Relaxed structures from a DFT study of the gas-phase oxidative addition CoCp(CO) + H2O → CoHCp(OH)(CO)

They can include metastable forms and fragments. Learned potentials proposed many of the starting structures.

A free molecule (6 C, 1 Co, 7 H and 2 O atoms, singlet), relaxed in ωB97X-D3(BJ):
16
pbc="F F F"
Co 0.191 0.269 -0.543
C -1.521 0.116 0.636
H -2.47 0.586 0.382
C -0.456 0.714 1.374
H -0.446 1.719 1.791
C 0.601 -0.246 1.471
H 1.579 -0.059 1.912
C 0.22 -1.406 0.768
H 0.823 -2.303 0.629
C -1.095 -1.175 0.225
H -1.672 -1.876 -0.377
C 0.614 -0.37 -2.142
O 0.911 -0.709 -3.182
H -0.529 1.266 -1.302
O 1.746 1.293 -0.678
H 1.502 2.18 -0.963

The reactants' complex (6 C, 1 Co, 7 H and 2 O atoms, triplet), relaxed in ωB97X-D3(BJ):
16
pbc="F F F"
Co -0.026 0.704 -0.33
C -1.475 -0.942 -0.218
H -2.357 -1.006 -0.856
C -0.181 -1.467 -0.52
H 0.09 -2.019 -1.422
C 0.669 -1.192 0.592
H 1.719 -1.475 0.688
C -0.099 -0.513 1.579
H 0.264 -0.171 2.548
C -1.426 -0.371 1.082
H -2.256 0.109 1.602
C -0.213 2.426 0.204
O -0.413 3.443 0.692
O 1.524 0.877 -1.957
H 2.002 0.038 -1.925
H 2.178 1.559 -1.76
